Relaxed structures from a DFT study of the reaction O-SiH(NMe2)2* + H → O-SiH(NMe2)(NMeCH2)* + H2 (hydrogen abstraction by a radical; following O-H* + SiH(NMe2)3 → O-SiH(NMe2)2* + HNMe2; the grafted Si is bonded to one O of the surface) on α-cristobalite SiO2(101) with 4.9 single silanols per nm²

They can include metastable forms and reference structures, such as a clean host or a free molecule. Learned potentials proposed many of the starting structures, and made any amorphous part.

A slab (C4H28N2O64Si33), relaxed in r2SCAN+rVV10 with the first 40 atoms held:
131
Lattice="12.8567 0 0 -2.0524 12.6918 0 0 0 27.5" pbc="T T F"
H 7.08 2.814 6
H 3.353 5.987 6
H -0.375 9.16 6
H 8.755 12.333 6
H 1.73 0.184 6.474
H 10.859 3.357 6.474
H 7.132 6.53 6.474
H 3.405 9.703 6.474
O 5.86 1.102 7.332
O 2.133 4.275 7.332
O 11.262 7.448 7.332
O 7.535 10.621 7.332
Si 6.589 2.542 7.355
Si 2.862 5.715 7.355
Si -0.866 8.888 7.355
Si 8.264 12.061 7.355
Si 2.254 0.295 7.843
O 9.267 0.518 7.773
Si 11.383 3.467 7.843
O 5.539 3.691 7.773
Si 7.656 6.64 7.843
O 1.812 6.864 7.773
Si 3.929 9.813 7.843
O 10.941 10.037 7.773
O 0 2.816 7.898
O 9.129 5.989 7.898
O 5.402 9.162 7.898
O 1.675 12.335 7.898
Si 5.232 0.017 8.345
O 2.383 1.84 8.29
Si 1.505 3.19 8.345
O 11.512 5.013 8.29
Si 10.634 6.363 8.345
O 7.785 8.186 8.29
Si 6.907 9.536 8.345
O 4.058 11.358 8.29
O 7.806 2.577 8.414
O 4.078 5.75 8.414
O 0.351 8.923 8.414
O 9.481 12.096 8.414
Si 9.107 1.721 8.848
O 10.407 2.678 8.863
Si 5.376 4.888 8.855
O 6.678 5.845 8.864
Si 1.651 8.068 8.862
O 2.957 9.018 8.862
Si 10.776 11.238 8.851
O -0.775 12.19 8.865
O 5.281 0.656 9.82
O 1.532 3.831 9.824
O 10.658 7 9.826
O 6.906 10.16 9.833
O 8.93 1.149 10.346
O 5.181 4.288 10.345
O 10.539 10.673 10.344
O 1.463 7.552 10.385
Si 4.59 0.377 11.245
O 0.069 2.167 11.232
O 9.157 5.365 11.23
O 1.77 11.646 11.188
Si 0.864 3.579 11.264
Si 9.974 6.764 11.261
O 5.487 8.513 11.315
Si 6.263 9.935 11.294
O 3.553 1.579 11.55
O -0.142 4.795 11.604
O 8.975 7.985 11.595
O 5.257 11.151 11.634
Si 9.401 1.385 11.876
Si 5.638 4.487 11.887
Si 1.912 7.748 11.934
Si 11.052 10.87 11.866
O -0.332 10.246 12.026
O 10.863 0.765 12.15
O 7.121 3.902 12.144
O 9.526 2.955 12.235
O 3.38 7.129 12.18
O 5.725 6.052 12.252
O -1.676 12.434 12.256
O 5.736 0.407 12.388
Si 12.414 1.127 12.373
O 2.024 3.57 12.394
Si 8.663 4.312 12.365
O 11.126 6.753 12.398
Si 4.939 7.453 12.42
O 2.011 9.297 12.391
O 7.445 9.975 12.397
Si 1.182 10.691 12.374
Si 3.331 2.671 12.725
O 8.329 0.637 12.822
O 4.606 3.666 12.834
Si -0.395 5.91 12.751
Si 8.752 9.098 12.753
O 10.03 10.086 12.847
Si 5.039 12.291 12.76
O 0.854 6.93 12.853
O 1.269 11.536 13.747
O -0.2 1.815 13.835
O 8.886 4.989 13.834
O 5.162 8.043 13.914
H 3.152 0.908 14.067
O 3.004 1.869 14.108
H 0.711 1.775 14.158
H 9.796 4.96 14.162
O -0.733 5.171 14.165
H 6.071 8.219 14.188
O 8.409 8.363 14.165
O 4.857 11.599 14.197
H -0.393 4.277 14.283
H 8.723 7.46 14.283
H 1.944 11.352 14.5
H 5.889 1.527 14.552
H 3.431 9.211 15.001
H 6.961 2.53 15.533
H 1.735 9.251 15.512
C 6.153 1.789 15.576
C 2.748 9.579 15.767
N 2.793 11.05 15.828
Si 4.423 11.718 15.759
H 5.275 2.27 16.027
N 6.568 0.618 16.328
H 5.31 10.873 16.589
H 3.025 9.128 16.727
H 0.886 11.251 16.682
C 1.915 11.562 16.884
H 1.949 12.651 16.903
C 6.914 0.915 17.704
H 7.707 1.671 17.746
H 2.195 11.184 17.876
H 7.275 0.02 18.212
H 6.053 1.303 18.265

A slab (C4H27N2O64Si33, net moment 1 μB), relaxed in r2SCAN+rVV10 with the first 40 atoms held:
130
Lattice="12.8567 0 0 -2.0524 12.6918 0 0 0 27.5" pbc="T T F"
H 7.08 2.814 6
H 3.353 5.987 6
H -0.375 9.16 6
H 8.755 12.333 6
H 1.73 0.184 6.474
H 10.859 3.357 6.474
H 7.132 6.53 6.474
H 3.405 9.703 6.474
O 5.86 1.102 7.332
O 2.133 4.275 7.332
O 11.262 7.448 7.332
O 7.535 10.621 7.332
Si 6.589 2.542 7.355
Si 2.862 5.715 7.355
Si -0.866 8.888 7.355
Si 8.264 12.061 7.355
Si 2.254 0.295 7.843
O 9.267 0.518 7.773
Si 11.383 3.467 7.843
O 5.539 3.691 7.773
Si 7.656 6.64 7.843
O 1.812 6.864 7.773
Si 3.929 9.813 7.843
O 10.941 10.037 7.773
O 0 2.816 7.898
O 9.129 5.989 7.898
O 5.402 9.162 7.898
O 1.675 12.335 7.898
Si 5.232 0.017 8.345
O 2.383 1.84 8.29
Si 1.505 3.19 8.345
O 11.512 5.013 8.29
Si 10.634 6.363 8.345
O 7.785 8.186 8.29
Si 6.907 9.536 8.345
O 4.058 11.358 8.29
O 7.806 2.577 8.414
O 4.078 5.75 8.414
O 0.351 8.923 8.414
O 9.481 12.096 8.414
Si 9.11 1.722 8.847
O 10.407 2.681 8.862
Si 5.378 4.891 8.852
O 6.679 5.849 8.863
Si 1.649 8.064 8.852
O 2.952 9.02 8.865
Si 10.778 11.237 8.851
O -0.774 12.19 8.865
O 5.227 0.635 9.837
O 1.534 3.843 9.816
O 10.67 7.015 9.818
O 6.906 10.169 9.831
O 8.956 1.147 10.347
O 5.203 4.302 10.347
O 1.449 7.48 10.345
O 10.557 10.661 10.343
O 0.129 2.154 11.245
O 9.194 5.372 11.223
Si 4.595 0.431 11.309
Si 0.882 3.588 11.262
Si 9.998 6.776 11.257
O 5.467 8.55 11.313
Si 6.267 9.955 11.296
O 1.746 11.713 11.342
O 3.597 1.654 11.648
O -0.163 4.775 11.595
O 8.989 7.987 11.595
O 5.277 11.18 11.648
Si 9.455 1.393 11.868
Si 5.692 4.535 11.873
Si 1.943 7.668 11.875
Si 11.081 10.851 11.863
O -0.312 10.2 12.029
O 10.915 0.769 12.146
O 7.164 3.916 12.129
O 3.411 7.041 12.087
O 9.575 2.964 12.22
O 5.819 6.105 12.213
O -1.629 12.412 12.247
O 2.066 9.231 12.267
O 5.791 0.469 12.397
Si 12.473 1.11 12.38
O 2.045 3.641 12.38
Si 8.707 4.317 12.355
O 11.153 6.772 12.39
Si 4.942 7.452 12.391
O 7.454 9.973 12.395
Si 1.212 10.597 12.389
Si -0.385 5.901 12.739
O 8.388 0.655 12.824
Si 3.364 2.791 12.786
O 0.892 6.887 12.831
Si 8.766 9.098 12.752
O 10.041 10.09 12.845
Si 5.075 12.333 12.764
O 4.652 3.773 12.85
O -0.138 1.772 13.85
O 8.931 4.983 13.83
O 5.061 8.028 13.899
O 1.356 11.208 13.887
H 9.846 4.969 14.147
H 0.775 1.739 14.174
O 2.987 2.154 14.222
O -0.746 5.181 14.158
H 5.943 8.239 14.226
O 8.437 8.374 14.172
O 4.911 11.665 14.223
H -0.336 4.327 14.334
H 8.729 7.462 14.282
H 1.854 10.692 14.524
H 6.575 2.773 14.572
H 7.358 11.238 14.646
H 3.686 1.746 14.79
H 8.046 2.102 15.297
H 8.441 12.492 15.262
C 7.001 2.347 15.484
C 7.69 11.744 15.55
Si 4.947 12.258 15.749
N 6.276 1.144 15.887
C 4.958 1.32 16.25
H 8.179 11.006 16.198
N 6.569 12.374 16.224
H 6.952 3.101 16.275
H 4.434 0.456 16.639
H 4.675 2.302 16.616
H 4.058 11.384 16.55
H 9.729 1.144 17.261
C 8.993 0.353 17.454
H 8.121 0.814 17.921
H 7.383 12.345 18.174

A slab (C4H27N2O64Si33, net moment 1 μB), relaxed in r2SCAN+rVV10 with the first 40 atoms held:
130
Lattice="12.8567 0 0 -2.0524 12.6918 0 0 0 27.5" pbc="T T F"
H 7.08 2.814 6
H 3.353 5.987 6
H -0.375 9.16 6
H 8.755 12.333 6
H 1.73 0.184 6.474
H 10.859 3.357 6.474
H 7.132 6.53 6.474
H 3.405 9.703 6.474
O 5.86 1.102 7.332
O 2.133 4.275 7.332
O 11.262 7.448 7.332
O 7.535 10.621 7.332
Si 6.589 2.542 7.355
Si 2.862 5.715 7.355
Si -0.866 8.888 7.355
Si 8.264 12.061 7.355
Si 2.254 0.295 7.843
O 9.267 0.518 7.773
Si 11.383 3.467 7.843
O 5.539 3.691 7.773
Si 7.656 6.64 7.843
O 1.812 6.864 7.773
Si 3.929 9.813 7.843
O 10.941 10.037 7.773
O 0 2.816 7.898
O 9.129 5.989 7.898
O 5.402 9.162 7.898
O 1.675 12.335 7.898
Si 5.232 0.017 8.345
O 2.383 1.84 8.29
Si 1.505 3.19 8.345
O 11.512 5.013 8.29
Si 10.634 6.363 8.345
O 7.785 8.186 8.29
Si 6.907 9.536 8.345
O 4.058 11.358 8.29
O 7.806 2.577 8.414
O 4.078 5.75 8.414
O 0.351 8.923 8.414
O 9.481 12.096 8.414
Si 9.108 1.722 8.845
O 10.408 2.679 8.862
Si 5.377 4.89 8.856
O 6.679 5.846 8.864
Si 1.649 8.068 8.86
O 2.956 9.017 8.863
Si 10.776 11.238 8.85
O -0.774 12.189 8.865
O 5.279 0.64 9.829
O 1.535 3.83 9.825
O 10.659 7.006 9.823
O 6.912 10.153 9.835
O 8.937 1.149 10.343
O 10.533 10.673 10.342
O 5.188 4.302 10.352
O 1.446 7.541 10.376
O 0.089 2.152 11.23
O 9.157 5.369 11.223
O 1.764 11.652 11.226
Si 4.604 0.374 11.266
Si 0.871 3.57 11.266
Si 9.974 6.768 11.257
O 5.48 8.521 11.327
Si 6.265 9.937 11.296
O 3.573 1.583 11.568
O -0.149 4.774 11.605
O 8.975 7.986 11.596
O 5.267 11.165 11.615
Si 9.414 1.393 11.869
Si 5.645 4.506 11.894
Si 1.908 7.72 11.922
Si 11.052 10.86 11.863
O -0.335 10.223 12.008
O 10.873 0.767 12.146
O 3.377 7.096 12.136
O 9.537 2.963 12.226
O 7.127 3.913 12.152
O 5.738 6.07 12.269
O -1.666 12.422 12.26
O 5.747 0.4 12.411
Si 12.427 1.117 12.373
O 2.03 3.568 12.396
Si 8.671 4.319 12.362
O 11.128 6.749 12.391
Si 4.921 7.456 12.423
O 2.01 9.269 12.383
O 7.444 9.974 12.402
Si 1.178 10.657 12.372
Si 3.345 2.683 12.734
Si -0.402 5.896 12.747
O 8.34 0.653 12.815
O 4.61 3.688 12.838
O 0.857 6.903 12.847
Si 8.751 9.096 12.758
O 10.029 10.085 12.847
Si 5.061 12.291 12.758
O -0.193 1.805 13.835
O 8.905 4.992 13.831
O 1.271 11.473 13.773
O 5.071 8.055 13.921
H 3.208 0.943 14.117
O 3.019 1.894 14.126
H 9.82 4.975 14.148
H 0.717 1.769 14.162
O -0.757 5.161 14.16
H 5.96 8.27 14.227
O 8.422 8.363 14.173
O 4.94 11.575 14.192
H -0.403 4.275 14.295
H 8.71 7.45 14.28
H 1.754 11.063 14.544
H 6.558 2.476 14.606
H 3.394 9.81 15.233
H 8.948 2.119 15.259
H 5.312 1.51 15.408
C 6.277 1.998 15.553
Si 5.026 12.066 15.755
C 2.854 10.434 15.936
N 7.281 1.039 15.987
C 8.59 1.637 16.178
H 6.147 2.788 16.302
H 6.175 11.379 16.378
N 3.492 11.564 16.41
H 9.318 0.88 16.471
H 2.129 9.967 16.594
H 8.552 2.4 16.964
H 1.869 12.532 17.336
C 2.89 12.211 17.567
H 5.525 0.394 17.847
H 2.85 11.526 18.419

A slab (C4H27N2O64Si33, net moment 1 μB), relaxed in r2SCAN+rVV10 with the first 40 atoms held:
130
Lattice="12.8567 0 0 -2.0524 12.6918 0 0 0 27.5" pbc="T T F"
H 7.08 2.814 6
H 3.353 5.987 6
H -0.375 9.16 6
H 8.755 12.333 6
H 1.73 0.184 6.474
H 10.859 3.357 6.474
H 7.132 6.53 6.474
H 3.405 9.703 6.474
O 5.86 1.102 7.332
O 2.133 4.275 7.332
O 11.262 7.448 7.332
O 7.535 10.621 7.332
Si 6.589 2.542 7.355
Si 2.862 5.715 7.355
Si -0.866 8.888 7.355
Si 8.264 12.061 7.355
Si 2.254 0.295 7.843
O 9.267 0.518 7.773
Si 11.383 3.467 7.843
O 5.539 3.691 7.773
Si 7.656 6.64 7.843
O 1.812 6.864 7.773
Si 3.929 9.813 7.843
O 10.941 10.037 7.773
O 0 2.816 7.898
O 9.129 5.989 7.898
O 5.402 9.162 7.898
O 1.675 12.335 7.898
Si 5.232 0.017 8.345
O 2.383 1.84 8.29
Si 1.505 3.19 8.345
O 11.512 5.013 8.29
Si 10.634 6.363 8.345
O 7.785 8.186 8.29
Si 6.907 9.536 8.345
O 4.058 11.358 8.29
O 7.806 2.577 8.414
O 4.078 5.75 8.414
O 0.351 8.923 8.414
O 9.481 12.096 8.414
Si 9.107 1.721 8.848
O 10.407 2.678 8.863
Si 5.377 4.889 8.855
O 6.679 5.846 8.864
Si 1.651 8.068 8.86
O 2.956 9.019 8.863
Si 10.777 11.238 8.851
O -0.774 12.19 8.865
O 5.274 0.654 9.822
O 1.531 3.833 9.823
O 10.659 7.003 9.824
O 6.906 10.16 9.834
O 8.932 1.147 10.346
O 5.185 4.292 10.346
O 10.544 10.674 10.345
O 1.46 7.539 10.378
O 0.074 2.166 11.232
O 9.156 5.372 11.23
O 1.762 11.656 11.203
Si 4.591 0.384 11.252
Si 0.863 3.582 11.263
Si 9.973 6.77 11.259
O 5.479 8.521 11.318
Si 6.261 9.939 11.295
O 3.556 1.586 11.564
O -0.149 4.793 11.601
O 8.976 7.992 11.592
O 5.26 11.161 11.631
Si 9.404 1.389 11.874
Si 5.645 4.497 11.887
Si 1.915 7.731 11.925
Si 11.051 10.872 11.869
O -0.333 10.246 12.037
O 10.866 0.766 12.149
O 7.125 3.906 12.147
O 9.532 2.96 12.226
O 5.738 6.062 12.25
O 3.383 7.112 12.164
O -1.672 12.436 12.259
O 5.737 0.408 12.393
Si 12.417 1.129 12.375
O 2.024 3.582 12.391
Si 8.668 4.315 12.364
O 11.127 6.76 12.394
Si 4.936 7.454 12.419
O 2.019 9.286 12.365
O 7.442 9.977 12.398
Si 1.187 10.671 12.364
Si 3.332 2.689 12.729
Si -0.4 5.91 12.748
O 8.331 0.646 12.822
O 4.608 3.682 12.834
O 0.856 6.922 12.848
Si 8.75 9.101 12.754
O 10.026 10.091 12.848
Si 5.045 12.296 12.763
O -0.199 1.818 13.835
O 8.897 4.987 13.835
O 1.284 11.5 13.761
O 5.138 8.044 13.915
H 3.184 0.955 14.117
O 2.999 1.907 14.122
H 0.713 1.785 14.158
H 9.809 4.962 14.158
O -0.748 5.174 14.16
H 6.043 8.214 14.208
O 8.411 8.365 14.165
O 4.864 11.599 14.197
H -0.394 4.288 14.294
H 8.731 7.465 14.288
H 1.95 11.265 14.441
H 5.79 1.497 14.584
H 3.531 9.204 15.217
H 6.954 2.582 15.348
C 6.187 1.823 15.545
Si 4.589 11.781 15.793
C 2.841 9.722 15.868
N 2.986 11.101 16.038
H 5.368 2.305 16.094
H 1.925 9.255 16.203
N 6.746 0.705 16.284
H 5.577 10.988 16.551
H 1.04 11.486 16.727
H 4.26 0.097 17.014
C 2.073 11.708 17.007
H 8.06 1.855 17.455
C 7.29 1.084 17.574
H 2.242 11.323 18.019
H 7.745 0.224 18.066
H 6.513 1.487 18.238

A slab (C4H27N2O64Si33, net moment 1 μB), relaxed in r2SCAN+rVV10 with the first 40 atoms held:
130
Lattice="12.8567 0 0 -2.0524 12.6918 0 0 0 27.5" pbc="T T F"
H 7.08 2.814 6
H 3.353 5.987 6
H -0.375 9.16 6
H 8.755 12.333 6
H 1.73 0.184 6.474
H 10.859 3.357 6.474
H 7.132 6.53 6.474
H 3.405 9.703 6.474
O 5.86 1.102 7.332
O 2.133 4.275 7.332
O 11.262 7.448 7.332
O 7.535 10.621 7.332
Si 6.589 2.542 7.355
Si 2.862 5.715 7.355
Si -0.866 8.888 7.355
Si 8.264 12.061 7.355
Si 2.254 0.294 7.843
O 9.266 0.518 7.774
Si 11.383 3.467 7.843
O 5.539 3.691 7.774
Si 7.656 6.64 7.843
O 1.812 6.864 7.774
Si 3.929 9.813 7.843
O 10.942 10.037 7.774
O 0 2.816 7.898
O 9.129 5.989 7.898
O 5.402 9.162 7.898
O 1.675 12.335 7.898
Si 5.232 0.017 8.345
O 2.383 1.84 8.29
Si 1.505 3.19 8.345
O 11.512 5.013 8.29
Si 10.634 6.363 8.345
O 7.785 8.186 8.29
Si 6.907 9.536 8.345
O 4.058 11.358 8.29
O 7.806 2.577 8.414
O 4.078 5.75 8.414
O 0.351 8.923 8.414
O 9.48 12.096 8.414
Si 9.107 1.721 8.849
O 10.408 2.677 8.863
Si 5.376 4.889 8.855
O 6.678 5.846 8.865
Si 1.651 8.068 8.861
O 2.957 9.018 8.863
Si 10.776 11.238 8.851
O -0.774 12.19 8.865
O 5.273 0.657 9.821
O 1.533 3.832 9.823
O 10.66 7.002 9.825
O 6.908 10.161 9.833
O 8.929 1.148 10.347
O 5.183 4.29 10.345
O 10.541 10.673 10.345
O 1.461 7.545 10.381
O 0.082 2.16 11.232
O 9.167 5.36 11.229
O 1.777 11.643 11.197
Si 4.594 0.378 11.252
Si 0.868 3.576 11.265
Si 9.979 6.762 11.261
O 5.49 8.512 11.313
Si 6.267 9.933 11.294
O 3.554 1.572 11.573
O -0.145 4.786 11.605
O 8.977 7.979 11.597
O 5.26 11.148 11.635
Si 9.407 1.381 11.876
Si 5.647 4.489 11.885
Si 1.918 7.731 11.928
Si 11.055 10.867 11.868
O -0.327 10.242 12.023
O 10.87 0.76 12.141
O 7.129 3.9 12.137
O 9.532 2.95 12.238
O 3.387 7.114 12.165
O 5.74 6.054 12.252
O -1.67 12.429 12.262
O 5.744 0.407 12.389
Si 12.42 1.123 12.374
O 2.031 3.577 12.39
Si 8.67 4.308 12.364
O 11.133 6.754 12.394
Si 4.944 7.448 12.416
O 2.019 9.283 12.385
O 7.449 9.972 12.396
Si 1.19 10.672 12.364
Si 3.336 2.681 12.734
O 8.338 0.629 12.824
O 4.614 3.671 12.832
Si -0.394 5.904 12.751
O 0.862 6.917 12.85
Si 8.755 9.093 12.754
O 10.035 10.079 12.846
Si 5.046 12.287 12.762
O -0.203 1.814 13.833
O 8.89 4.987 13.832
O 1.27 11.507 13.752
O 5.151 8.043 13.91
H 3.178 0.959 14.144
O 3.002 1.913 14.133
H 0.702 1.769 14.171
H 9.797 4.956 14.165
O -0.738 5.171 14.165
H 6.057 8.214 14.197
O 8.411 8.362 14.168
O 4.852 11.592 14.195
H -0.391 4.281 14.295
H 8.728 7.461 14.291
H 1.936 11.329 14.461
H 5.923 1.52 14.559
H 3.459 9.227 15.072
H 6.986 2.559 15.51
C 6.205 1.792 15.576
H 1.766 9.312 15.588
Si 4.515 11.73 15.782
C 2.79 9.591 15.851
N 2.894 11.056 15.962
H 5.325 2.243 16.051
N 6.683 0.638 16.316
H 5.446 10.888 16.56
H 3.049 9.105 16.797
C 2.036 11.635 16.9
H 4.161 0.007 17.066
H 1.146 11.089 17.179
C 7.059 0.948 17.682
H 7.835 1.722 17.698
H 7.453 0.063 18.183
H 6.204 1.315 18.266
